Relaxed structures from a DFT study of Ru(cymene)(chd) adsorbed on Ru(0001) precovered with 5.0 H per nm²

They can include metastable forms and reference structures, such as a clean host or a free molecule. Learned potentials proposed many of the starting structures, and made any amorphous part.

A slab (C16H30Ru101), relaxed in rev-vdW-DF2 with the first 50 atoms held:
147
Lattice="13.5531 0 0 -6.7765 11.7373 0 0 0 27.5" pbc="T T F"
Ru 0 1.565 6
Ru 2.711 1.565 6
Ru 5.421 1.565 6
Ru 8.132 1.565 6
Ru 10.842 1.565 6
Ru -1.355 3.912 6
Ru 1.355 3.912 6
Ru 4.066 3.912 6
Ru 6.777 3.912 6
Ru 9.487 3.912 6
Ru -2.711 6.26 6
Ru 0 6.26 6
Ru 2.711 6.26 6
Ru 5.421 6.26 6
Ru 8.132 6.26 6
Ru -4.066 8.607 6
Ru -1.355 8.607 6
Ru 1.355 8.607 6
Ru 4.066 8.607 6
Ru 6.776 8.607 6
Ru -5.421 10.955 6
Ru -2.711 10.955 6
Ru 0 10.955 6
Ru 2.711 10.955 6
Ru 5.421 10.955 6
Ru 1.355 0.782 8.138
Ru 4.066 0.782 8.138
Ru 6.777 0.782 8.138
Ru 9.487 0.782 8.138
Ru 12.198 0.782 8.138
Ru 0 3.13 8.138
Ru 2.711 3.13 8.138
Ru 5.421 3.13 8.138
Ru 8.132 3.13 8.138
Ru 10.843 3.13 8.138
Ru -1.355 5.477 8.138
Ru 1.355 5.477 8.138
Ru 4.066 5.477 8.138
Ru 6.777 5.477 8.138
Ru 9.487 5.477 8.138
Ru -2.711 7.825 8.138
Ru 0 7.825 8.138
Ru 2.711 7.825 8.138
Ru 5.421 7.825 8.138
Ru 8.132 7.825 8.138
Ru -4.066 10.172 8.138
Ru -1.355 10.172 8.138
Ru 1.355 10.172 8.138
Ru 4.066 10.172 8.138
Ru 6.777 10.172 8.138
Ru 0.012 1.556 10.274
Ru 2.707 1.567 10.266
Ru 5.414 1.57 10.271
Ru 8.131 1.56 10.275
Ru 10.846 1.566 10.269
Ru -1.357 3.911 10.259
Ru 1.367 3.914 10.282
Ru 4.069 3.906 10.27
Ru 6.773 3.915 10.28
Ru 9.492 3.91 10.273
Ru -2.703 6.262 10.265
Ru 0.001 6.256 10.266
Ru 2.707 6.261 10.269
Ru 5.414 6.263 10.266
Ru 8.133 6.259 10.263
Ru -4.067 8.61 10.273
Ru -1.353 8.608 10.283
Ru 1.355 8.609 10.26
Ru 4.064 8.603 10.265
Ru 6.78 8.609 10.265
Ru -5.419 10.953 10.271
Ru -2.718 10.96 10.275
Ru 0.002 10.955 10.264
Ru 2.715 10.951 10.267
Ru 5.42 10.957 10.264
Ru 6.78 0.797 12.334
Ru 12.203 0.757 12.333
Ru 5.464 3.149 12.33
Ru -0.033 3.151 12.317
Ru 10.851 3.152 12.343
Ru -1.371 5.47 12.341
Ru 1.36 5.501 12.323
Ru 4.076 5.492 12.342
Ru 6.769 5.471 12.345
Ru 9.496 5.496 12.346
Ru 2.709 7.825 12.349
Ru -4.051 10.123 12.328
Ru -1.361 10.158 12.338
Ru 4.075 10.161 12.347
Ru 1.335 0.758 12.382
Ru 4.08 0.781 12.377
Ru 9.494 0.785 12.403
Ru 8.121 3.14 12.377
Ru 2.711 3.16 12.383
Ru -2.741 7.828 12.352
Ru 0.014 7.809 12.375
Ru 5.428 7.825 12.373
Ru 8.147 7.822 12.357
Ru 1.358 10.155 12.368
Ru 6.76 10.158 12.35
H 9.496 2.358 13.428
H 8.112 4.717 13.43
H -1.362 7.009 13.42
H 4.07 7.034 13.444
H 6.795 8.617 13.448
H 0.044 9.35 13.433
H 1.373 11.732 13.419
H 4.089 11.723 13.437
H -0.368 3.312 14.207
C 2.682 0.139 14.594
C 3.988 0.795 14.633
C 3.943 2.256 14.561
C 1.414 0.873 14.657
H 4.878 2.805 14.74
C 2.691 3.018 14.658
H 6.139 0.575 14.809
H -4.128 10.792 14.768
H -1.531 10.767 14.756
C 1.436 2.312 14.948
H 0.54 0.291 14.952
H 2.787 4.063 14.955
C 5.218 0.066 15.144
C 0.159 3.077 15.204
H 0.982 5.11 15.164
H 12.378 1.347 15.431
C 0.373 4.46 15.814
C -0.912 2.281 15.949
H -0.598 4.961 15.938
H 11.721 2.88 16.011
H 5.248 0.006 16.241
Ru 2.76 1.543 16.429
H 0.861 4.387 16.797
H -0.58 2.041 16.97
H 4.383 3.396 17.804
H -4.591 10.892 17.844
C 2.68 0.113 18.038
C 3.888 2.441 18.014
H 5.709 1.307 18.087
H -2.133 10.983 18.195
C 1.827 1.231 18.32
C 2.485 2.498 18.313
H 0.743 1.15 18.427
H 1.927 3.43 18.421
C 4.045 0.021 18.698
C 4.768 1.383 18.656
H 5.057 1.71 19.672
H -2.856 11.41 19.739

A slab (C16H30Ru101), relaxed in rev-vdW-DF2 with the first 50 atoms held:
147
Lattice="13.5531 0 0 -6.7765 11.7373 0 0 0 27.5" pbc="T T F"
Ru 0 1.565 6
Ru 2.711 1.565 6
Ru 5.421 1.565 6
Ru 8.132 1.565 6
Ru 10.842 1.565 6
Ru -1.355 3.912 6
Ru 1.355 3.912 6
Ru 4.066 3.912 6
Ru 6.777 3.912 6
Ru 9.487 3.912 6
Ru -2.711 6.26 6
Ru 0 6.26 6
Ru 2.711 6.26 6
Ru 5.421 6.26 6
Ru 8.132 6.26 6
Ru -4.066 8.607 6
Ru -1.355 8.607 6
Ru 1.355 8.607 6
Ru 4.066 8.607 6
Ru 6.776 8.607 6
Ru -5.421 10.955 6
Ru -2.711 10.955 6
Ru 0 10.955 6
Ru 2.711 10.955 6
Ru 5.421 10.955 6
Ru 1.355 0.782 8.138
Ru 4.066 0.782 8.138
Ru 6.777 0.782 8.138
Ru 9.487 0.782 8.138
Ru 12.198 0.782 8.138
Ru 0 3.13 8.138
Ru 2.711 3.13 8.138
Ru 5.421 3.13 8.138
Ru 8.132 3.13 8.138
Ru 10.843 3.13 8.138
Ru -1.355 5.477 8.138
Ru 1.355 5.477 8.138
Ru 4.066 5.477 8.138
Ru 6.777 5.477 8.138
Ru 9.487 5.477 8.138
Ru -2.711 7.825 8.138
Ru 0 7.825 8.138
Ru 2.711 7.825 8.138
Ru 5.421 7.825 8.138
Ru 8.132 7.825 8.138
Ru -4.066 10.172 8.138
Ru -1.355 10.172 8.138
Ru 1.355 10.172 8.138
Ru 4.066 10.172 8.138
Ru 6.777 10.172 8.138
Ru 0.012 1.556 10.276
Ru 2.708 1.566 10.268
Ru 5.413 1.572 10.272
Ru 8.132 1.56 10.274
Ru 10.846 1.565 10.269
Ru -1.356 3.911 10.258
Ru 1.366 3.913 10.281
Ru 4.069 3.909 10.27
Ru 6.774 3.913 10.274
Ru 9.491 3.911 10.272
Ru -2.706 6.263 10.266
Ru 0.001 6.257 10.264
Ru 2.709 6.263 10.269
Ru 5.418 6.262 10.275
Ru 8.132 6.261 10.269
Ru -4.065 8.613 10.266
Ru -1.356 8.608 10.284
Ru 1.354 8.61 10.257
Ru 4.061 8.606 10.262
Ru 6.779 8.607 10.27
Ru -5.418 10.952 10.274
Ru -2.718 10.961 10.274
Ru 0.002 10.955 10.265
Ru 2.714 10.951 10.265
Ru 5.419 10.956 10.267
Ru 6.78 0.798 12.335
Ru 12.202 0.758 12.337
Ru -0.034 3.152 12.317
Ru 5.461 3.155 12.329
Ru 10.852 3.154 12.342
Ru -1.372 5.471 12.339
Ru 1.361 5.503 12.323
Ru 4.061 5.484 12.346
Ru 9.511 5.485 12.349
Ru 2.701 7.825 12.35
Ru -4.07 10.118 12.33
Ru -1.363 10.159 12.338
Ru 6.76 10.155 12.328
Ru 1.335 0.761 12.388
Ru 4.079 0.781 12.375
Ru 9.491 0.783 12.402
Ru 8.124 3.137 12.375
Ru 2.711 3.161 12.383
Ru 6.771 5.467 12.375
Ru -2.741 7.824 12.353
Ru 0.015 7.81 12.374
Ru 5.427 7.846 12.374
Ru 8.148 7.846 12.353
Ru 1.357 10.157 12.367
Ru 4.092 10.155 12.351
H 9.496 2.355 13.426
H 8.116 4.691 13.432
H -1.36 7.011 13.42
H 4.046 7.053 13.428
H 6.783 7.07 13.417
H 0.042 9.351 13.431
H 1.373 11.732 13.421
H 4.088 11.722 13.434
H -0.355 3.352 14.206
C 2.668 0.148 14.59
C 3.977 0.799 14.634
C 3.937 2.26 14.574
C 1.404 0.887 14.664
H 4.874 2.805 14.748
C 2.688 3.027 14.66
H -1.548 10.766 14.747
H 6.127 0.572 14.815
H -4.146 10.802 14.764
H 0.528 0.31 14.96
C 1.431 2.327 14.954
H 2.788 4.072 14.955
C 5.203 0.062 15.143
C 0.157 3.096 15.207
H 0.993 5.126 15.198
H 12.357 1.377 15.394
C 0.373 4.472 15.834
C -0.928 2.299 15.931
H 11.711 2.906 15.995
H -0.597 4.977 15.952
H -1.547 11.73 16.24
Ru 2.75 1.547 16.433
H 0.849 4.385 16.822
H -0.607 2.038 16.95
H 4.442 3.339 17.815
H -4.692 10.921 17.842
C 2.615 0.122 18.038
C 3.91 2.404 18.022
H 5.692 1.207 18.113
H -2.229 10.924 18.177
C 1.805 1.271 18.323
C 2.51 2.512 18.318
H 0.719 1.231 18.431
H 1.987 3.465 18.423
C 4.746 1.312 18.668
C -2.799 11.712 18.694
H 5.031 1.624 19.689
H -2.932 11.353 19.73

A slab (C16H30Ru101), relaxed in rev-vdW-DF2 with the first 50 atoms held:
147
Lattice="13.5531 0 0 -6.7765 11.7373 0 0 0 27.5" pbc="T T F"
Ru 0 1.565 6
Ru 2.711 1.565 6
Ru 5.421 1.565 6
Ru 8.132 1.565 6
Ru 10.842 1.565 6
Ru -1.355 3.912 6
Ru 1.355 3.912 6
Ru 4.066 3.912 6
Ru 6.777 3.912 6
Ru 9.487 3.912 6
Ru -2.711 6.26 6
Ru 0 6.26 6
Ru 2.711 6.26 6
Ru 5.421 6.26 6
Ru 8.132 6.26 6
Ru -4.066 8.607 6
Ru -1.355 8.607 6
Ru 1.355 8.607 6
Ru 4.066 8.607 6
Ru 6.776 8.607 6
Ru -5.421 10.955 6
Ru -2.711 10.955 6
Ru 0 10.955 6
Ru 2.711 10.955 6
Ru 5.421 10.955 6
Ru 1.355 0.782 8.138
Ru 4.066 0.782 8.138
Ru 6.777 0.782 8.138
Ru 9.487 0.782 8.138
Ru 12.198 0.782 8.138
Ru 0 3.13 8.138
Ru 2.711 3.13 8.138
Ru 5.421 3.13 8.138
Ru 8.132 3.13 8.138
Ru 10.843 3.13 8.138
Ru -1.355 5.477 8.138
Ru 1.355 5.477 8.138
Ru 4.066 5.477 8.138
Ru 6.777 5.477 8.138
Ru 9.487 5.477 8.138
Ru -2.711 7.825 8.138
Ru 0 7.825 8.138
Ru 2.711 7.825 8.138
Ru 5.421 7.825 8.138
Ru 8.132 7.825 8.138
Ru -4.066 10.172 8.138
Ru -1.355 10.172 8.138
Ru 1.355 10.172 8.138
Ru 4.066 10.172 8.138
Ru 6.777 10.172 8.138
Ru 0.008 1.556 10.273
Ru 2.712 1.568 10.265
Ru 5.415 1.567 10.27
Ru 8.132 1.56 10.273
Ru 10.843 1.56 10.27
Ru -1.356 3.913 10.27
Ru 1.366 3.911 10.28
Ru 4.069 3.913 10.268
Ru 6.774 3.91 10.272
Ru 9.488 3.911 10.275
Ru -2.71 6.258 10.276
Ru 0.008 6.259 10.267
Ru 2.706 6.261 10.263
Ru 5.418 6.266 10.269
Ru 8.134 6.258 10.272
Ru -4.065 8.611 10.284
Ru -1.351 8.604 10.271
Ru 1.363 8.612 10.263
Ru 4.061 8.606 10.255
Ru 6.774 8.614 10.272
Ru 0.001 10.95 10.26
Ru 2.713 10.949 10.268
Ru -5.421 10.96 10.274
Ru -2.708 10.957 10.268
Ru 5.416 10.959 10.264
Ru 6.789 0.768 12.324
Ru 12.204 0.762 12.341
Ru -0.022 3.138 12.318
Ru 5.445 3.162 12.328
Ru 1.367 5.503 12.326
Ru 4.063 5.511 12.322
Ru 0.022 7.832 12.35
Ru 2.706 7.82 12.331
Ru 5.395 7.83 12.348
Ru -1.332 10.142 12.315
Ru -4.039 10.151 12.342
Ru 1.345 10.167 12.329
Ru 6.754 10.178 12.346
Ru 1.344 0.781 12.377
Ru 4.073 0.764 12.386
Ru 9.478 0.773 12.372
Ru 8.102 3.116 12.372
Ru 10.86 3.129 12.367
Ru 2.721 3.165 12.387
Ru -1.324 5.469 12.369
Ru 6.738 5.463 12.373
Ru 9.492 5.474 12.401
Ru 8.128 7.844 12.401
Ru -2.689 7.853 12.379
Ru 4.074 10.148 12.351
H 9.463 2.316 13.423
H -2.663 4.671 13.438
H 8.085 4.673 13.425
H 6.732 7.036 13.417
H -4.066 7.059 13.426
H -1.303 7.059 13.43
H 8.11 9.404 13.431
H 4.058 11.697 13.421
H -0.324 3.172 14.244
H 6.403 0.917 14.502
C 3.002 0.236 14.573
C 4.218 1.047 14.617
C 3.997 2.493 14.563
C 1.654 0.824 14.676
C 2.667 3.103 14.654
H 4.865 3.149 14.729
H -3.681 10.901 14.777
H 2.639 4.152 14.947
H 0.861 0.142 14.985
C 1.512 2.254 14.967
H -1.2 11.13 14.965
C 5.548 0.487 15.082
H 12.511 1.031 15.166
C 0.156 2.866 15.239
H 0.817 4.944 15.512
C -0.857 1.89 15.832
H 11.731 2.399 15.969
C 0.201 4.183 16.012
H 5.761 0.736 16.134
H -0.817 4.594 16.082
Ru 2.93 1.621 16.427
H -0.516 1.511 16.808
H 0.585 4.025 17.031
H 4.667 3.408 17.778
H -4.509 11.018 17.852
C 2.812 0.213 18.036
C 4.126 2.481 18
H -2.016 11.055 18.025
H 5.929 1.316 18.209
C 2.018 1.372 18.336
C 2.729 2.609 18.303
H 2.217 3.568 18.403
H 0.934 1.342 18.464
C 4.198 0.045 18.633
C 4.939 1.395 18.684
H -2.659 11.334 19.641
H 5.135 1.697 19.73

A slab (C16H30Ru101), relaxed in rev-vdW-DF2 with the first 50 atoms held:
147
Lattice="13.5531 0 0 -6.7765 11.7373 0 0 0 27.5" pbc="T T F"
Ru 0 1.565 6
Ru 2.711 1.565 6
Ru 5.421 1.565 6
Ru 8.132 1.565 6
Ru 10.842 1.565 6
Ru -1.355 3.912 6
Ru 1.355 3.912 6
Ru 4.066 3.912 6
Ru 6.777 3.912 6
Ru 9.487 3.912 6
Ru -2.711 6.26 6
Ru 0 6.26 6
Ru 2.711 6.26 6
Ru 5.421 6.26 6
Ru 8.132 6.26 6
Ru -4.066 8.607 6
Ru -1.355 8.607 6
Ru 1.355 8.607 6
Ru 4.066 8.607 6
Ru 6.776 8.607 6
Ru -5.421 10.955 6
Ru -2.711 10.955 6
Ru 0 10.955 6
Ru 2.711 10.955 6
Ru 5.421 10.955 6
Ru 1.355 0.782 8.138
Ru 4.066 0.782 8.138
Ru 6.777 0.782 8.138
Ru 9.487 0.782 8.138
Ru 12.198 0.782 8.138
Ru 0 3.13 8.138
Ru 2.711 3.13 8.138
Ru 5.421 3.13 8.138
Ru 8.132 3.13 8.138
Ru 10.843 3.13 8.138
Ru -1.355 5.477 8.138
Ru 1.355 5.477 8.138
Ru 4.066 5.477 8.138
Ru 6.777 5.477 8.138
Ru 9.487 5.477 8.138
Ru -2.711 7.825 8.138
Ru 0 7.825 8.138
Ru 2.711 7.825 8.138
Ru 5.421 7.825 8.138
Ru 8.132 7.825 8.138
Ru -4.066 10.172 8.138
Ru -1.355 10.172 8.138
Ru 1.355 10.172 8.138
Ru 4.066 10.172 8.138
Ru 6.777 10.172 8.138
Ru 0.012 1.555 10.276
Ru 2.71 1.566 10.264
Ru 5.422 1.561 10.273
Ru 8.135 1.564 10.276
Ru 10.847 1.566 10.276
Ru -1.356 3.912 10.263
Ru 1.367 3.913 10.278
Ru 4.067 3.906 10.272
Ru 6.771 3.914 10.275
Ru 9.493 3.909 10.262
Ru -2.709 6.259 10.274
Ru 0.003 6.261 10.269
Ru 2.709 6.26 10.26
Ru 5.422 6.262 10.277
Ru 8.14 6.256 10.252
Ru -4.065 8.612 10.285
Ru -1.35 8.607 10.278
Ru 1.36 8.613 10.262
Ru 4.067 8.604 10.272
Ru 6.775 8.612 10.264
Ru -5.419 10.954 10.274
Ru -2.714 10.959 10.274
Ru -0.002 10.955 10.253
Ru 2.711 10.951 10.275
Ru 5.417 10.961 10.258
Ru 6.816 0.768 12.315
Ru 12.203 0.769 12.337
Ru -0.031 3.147 12.317
Ru 5.481 3.131 12.343
Ru 8.13 3.137 12.35
Ru 10.844 3.161 12.345
Ru -1.347 5.468 12.342
Ru 1.355 5.501 12.32
Ru 6.8 5.476 12.347
Ru 9.485 5.458 12.347
Ru -4.049 10.139 12.345
Ru -1.341 10.156 12.321
Ru 1.323 10.179 12.348
Ru 6.743 10.152 12.339
Ru 1.34 0.772 12.387
Ru 4.083 0.783 12.383
Ru 9.481 0.791 12.378
Ru 2.704 3.154 12.374
Ru 4.068 5.497 12.365
Ru -2.695 7.833 12.378
Ru 0.018 7.817 12.353
Ru 2.69 7.817 12.376
Ru 5.446 7.835 12.354
Ru 8.111 7.808 12.369
Ru 4.087 10.173 12.377
H 9.469 2.375 13.433
H 5.439 4.705 13.415
H -1.331 7.046 13.434
H 4.044 7.034 13.431
H 9.461 7.024 13.415
H 2.68 9.386 13.408
H 8.069 9.357 13.414
H 4.092 11.726 13.436
H -0.277 3.356 14.22
C 2.664 0.1 14.627
C 3.994 0.702 14.645
C 4.01 2.159 14.573
H -1.546 10.644 14.648
C 1.427 0.883 14.672
C 2.788 2.972 14.661
H 4.965 2.667 14.751
H -4.185 10.759 14.808
H 6.137 0.434 14.859
H 2.929 4.016 14.948
H 0.529 0.339 14.966
C 1.506 2.321 14.954
H 1.147 5.138 15.09
C -1.577 11.649 15.121
C 0.261 3.135 15.214
H 12.433 1.455 15.525
C 0.536 4.527 15.776
H -0.414 5.063 15.913
C -0.821 2.399 16.004
H -1.721 3.029 16.059
H -1.585 11.487 16.21
Ru 2.809 1.513 16.439
H 1.051 4.467 16.747
H -0.479 2.186 17.028
H 4.466 3.352 17.787
H -4.565 10.88 17.879
H 5.756 1.234 18.047
C 3.96 2.405 18.008
C 2.72 0.096 18.061
H -2.11 10.929 18.239
C 1.883 1.227 18.338
C 2.56 2.484 18.32
H 2.016 3.425 18.424
H 0.799 1.162 18.453
C 4.834 1.338 18.641
C -2.692 11.73 18.721
H 5.158 1.671 19.644
H -2.821 11.412 19.772

A slab (C16H30Ru101), relaxed in rev-vdW-DF2 with the first 50 atoms held:
147
Lattice="13.5531 0 0 -6.7765 11.7373 0 0 0 27.5" pbc="T T F"
Ru 0 1.565 6
Ru 2.711 1.565 6
Ru 5.421 1.565 6
Ru 8.132 1.565 6
Ru 10.842 1.565 6
Ru -1.355 3.912 6
Ru 1.355 3.912 6
Ru 4.066 3.912 6
Ru 6.777 3.912 6
Ru 9.487 3.912 6
Ru -2.711 6.26 6
Ru 0 6.26 6
Ru 2.711 6.26 6
Ru 5.421 6.26 6
Ru 8.132 6.26 6
Ru -4.066 8.607 6
Ru -1.355 8.607 6
Ru 1.355 8.607 6
Ru 4.066 8.607 6
Ru 6.776 8.607 6
Ru -5.421 10.955 6
Ru -2.711 10.955 6
Ru 0 10.955 6
Ru 2.711 10.955 6
Ru 5.421 10.955 6
Ru 1.355 0.782 8.138
Ru 4.066 0.782 8.138
Ru 6.777 0.782 8.138
Ru 9.487 0.782 8.138
Ru 12.198 0.782 8.138
Ru 0 3.13 8.138
Ru 2.711 3.13 8.138
Ru 5.421 3.13 8.138
Ru 8.132 3.13 8.138
Ru 10.843 3.13 8.138
Ru -1.355 5.477 8.138
Ru 1.355 5.477 8.138
Ru 4.066 5.477 8.138
Ru 6.777 5.477 8.138
Ru 9.487 5.477 8.138
Ru -2.711 7.825 8.138
Ru 0 7.825 8.138
Ru 2.711 7.825 8.138
Ru 5.421 7.825 8.138
Ru 8.132 7.825 8.138
Ru -4.066 10.172 8.138
Ru -1.355 10.172 8.138
Ru 1.355 10.172 8.138
Ru 4.066 10.172 8.138
Ru 6.777 10.172 8.138
Ru 10.842 1.564 10.248
Ru 0.001 1.557 10.28
Ru 2.713 1.564 10.264
Ru 5.415 1.564 10.26
Ru 8.133 1.562 10.277
Ru -1.353 3.912 10.274
Ru 1.363 3.912 10.281
Ru 4.062 3.908 10.283
Ru 6.776 3.912 10.272
Ru 9.492 3.913 10.271
Ru -2.707 6.252 10.267
Ru 0 6.266 10.251
Ru 2.708 6.255 10.264
Ru 5.424 6.26 10.264
Ru 8.135 6.265 10.258
Ru -4.068 8.611 10.274
Ru -1.353 8.608 10.278
Ru 1.356 8.604 10.269
Ru 4.066 8.608 10.274
Ru 6.778 8.601 10.257
Ru -5.423 10.961 10.274
Ru -2.71 10.962 10.28
Ru 0.004 10.958 10.264
Ru 2.711 10.956 10.279
Ru 5.425 10.96 10.269
Ru 4.075 0.792 12.342
Ru 6.773 0.801 12.344
Ru 12.168 0.78 12.348
Ru -0.004 3.13 12.341
Ru 5.461 3.113 12.345
Ru 8.139 3.116 12.336
Ru 10.836 3.119 12.345
Ru -1.337 5.49 12.345
Ru 1.333 5.504 12.344
Ru -2.695 7.823 12.349
Ru -0.001 7.814 12.335
Ru 5.414 7.842 12.33
Ru 6.777 10.137 12.345
Ru -4.07 10.16 12.346
Ru 1.362 0.778 12.363
Ru 9.502 0.807 12.355
Ru 2.701 3.11 12.373
Ru 4.077 5.505 12.369
Ru 6.781 5.472 12.372
Ru 9.489 5.475 12.375
Ru 2.719 7.816 12.353
Ru 8.123 7.843 12.358
Ru -1.342 10.168 12.351
Ru 1.346 10.158 12.375
Ru 4.089 10.165 12.356
H 8.115 0.011 13.413
H -2.695 4.696 13.429
H 5.433 4.704 13.437
H 2.689 4.77 13.38
H 8.132 6.273 13.439
H -2.713 9.376 13.428
H 2.711 9.368 13.427
H 6.723 11.707 13.387
H 0.023 3.118 14.378
H -1.188 10.976 14.791
C 4.09 1.987 15.377
H 5.056 2.499 15.376
C 2.891 2.775 15.35
H 2.994 3.858 15.376
H 1.229 4.999 15.396
C 4.049 0.572 15.53
C 1.55 0.736 15.506
C 1.591 2.169 15.467
C 0.326 2.998 15.475
H 0.599 0.216 15.605
H 12.403 1.378 15.619
C -4.031 11.707 15.592
H -4.108 10.626 15.735
C -1.487 11.491 15.728
H 6.137 0.384 16.034
C 0.511 4.421 15.997
H -0.448 4.958 15.954
C -0.867 2.307 16.135
H 11.811 2.972 16.104
H -1.648 10.713 16.488
H 0.86 4.406 17.041
Ru 2.855 1.503 17.174
H -0.64 2.072 17.187
H 3.952 3.799 18.438
C 3.713 2.767 18.719
H -3.861 10.899 18.787
C 3.146 0.226 18.911
H 5.767 2.175 18.911
C 2.336 2.488 19.007
H 1.556 3.252 19.04
C 2.025 1.097 19.11
H -1.511 11.661 19.055
H 0.997 0.745 19.219
C 4.818 2.025 19.449
C 4.488 0.525 19.552
H 4.962 2.467 20.453
H 4.477 0.194 20.608

A slab (H8Ru100), relaxed in rev-vdW-DF2 with the first 50 atoms held:
108
Lattice="13.5531 0 0 -6.7765 11.7373 0 0 0 27.5" pbc="T T F"
Ru 0 1.565 6
Ru 2.711 1.565 6
Ru 5.421 1.565 6
Ru 8.132 1.565 6
Ru 10.842 1.565 6
Ru -1.355 3.912 6
Ru 1.355 3.912 6
Ru 4.066 3.912 6
Ru 6.777 3.912 6
Ru 9.487 3.912 6
Ru -2.711 6.26 6
Ru 0 6.26 6
Ru 2.711 6.26 6
Ru 5.421 6.26 6
Ru 8.132 6.26 6
Ru -4.066 8.607 6
Ru -1.355 8.607 6
Ru 1.355 8.607 6
Ru 4.066 8.607 6
Ru 6.776 8.607 6
Ru -5.421 10.955 6
Ru -2.711 10.955 6
Ru 0 10.955 6
Ru 2.711 10.955 6
Ru 5.421 10.955 6
Ru 1.355 0.782 8.138
Ru 4.066 0.782 8.138
Ru 6.777 0.782 8.138
Ru 9.487 0.782 8.138
Ru 12.198 0.782 8.138
Ru 0 3.13 8.138
Ru 2.711 3.13 8.138
Ru 5.421 3.13 8.138
Ru 8.132 3.13 8.138
Ru 10.843 3.13 8.138
Ru -1.355 5.477 8.138
Ru 1.355 5.477 8.138
Ru 4.066 5.477 8.138
Ru 6.777 5.477 8.138
Ru 9.487 5.477 8.138
Ru -2.711 7.825 8.138
Ru 0 7.825 8.138
Ru 2.711 7.825 8.138
Ru 5.421 7.825 8.138
Ru 8.132 7.825 8.138
Ru -4.066 10.172 8.138
Ru -1.355 10.172 8.138
Ru 1.355 10.172 8.138
Ru 4.066 10.172 8.138
Ru 6.777 10.172 8.138
Ru 0.005 1.566 10.262
Ru 2.712 1.566 10.272
Ru 5.423 1.559 10.265
Ru 8.131 1.567 10.272
Ru 10.847 1.569 10.282
Ru -1.351 3.91 10.257
Ru 1.355 3.912 10.271
Ru 4.068 3.907 10.268
Ru 6.77 3.916 10.267
Ru 9.489 3.91 10.264
Ru -2.711 6.259 10.277
Ru 0.003 6.258 10.275
Ru 2.709 6.258 10.264
Ru 5.424 6.262 10.278
Ru 8.138 6.258 10.259
Ru -4.068 8.608 10.277
Ru -1.353 8.606 10.271
Ru 1.358 8.613 10.262
Ru 4.067 8.603 10.272
Ru 6.776 8.611 10.263
Ru -5.42 10.952 10.275
Ru -2.708 10.957 10.267
Ru -0.006 10.956 10.265
Ru 2.71 10.952 10.276
Ru 5.418 10.961 10.263
Ru 1.361 0.791 12.332
Ru 4.062 0.787 12.332
Ru 6.776 0.772 12.331
Ru 0.001 3.126 12.328
Ru 2.696 3.127 12.333
Ru 5.427 3.106 12.349
Ru 8.123 3.14 12.346
Ru 1.355 5.463 12.335
Ru -1.361 10.179 12.331
Ru 6.767 10.176 12.349
Ru 9.477 0.791 12.375
Ru 12.233 0.788 12.352
Ru 10.857 3.161 12.352
Ru -1.338 5.454 12.353
Ru 4.059 5.467 12.373
Ru 6.795 5.473 12.354
Ru 9.483 5.458 12.351
Ru -2.694 7.833 12.374
Ru 0.014 7.822 12.351
Ru 2.692 7.817 12.371
Ru 5.445 7.834 12.356
Ru 8.109 7.814 12.374
Ru -4.046 10.197 12.355
Ru 1.318 10.18 12.352
Ru 4.085 10.174 12.376
H 9.466 2.363 13.422
H 5.421 4.663 13.418
H -1.325 7.05 13.426
H 4.042 7.03 13.417
H 9.464 7.033 13.413
H 2.683 9.385 13.406
H 8.118 9.399 13.413
H 4.093 11.73 13.419
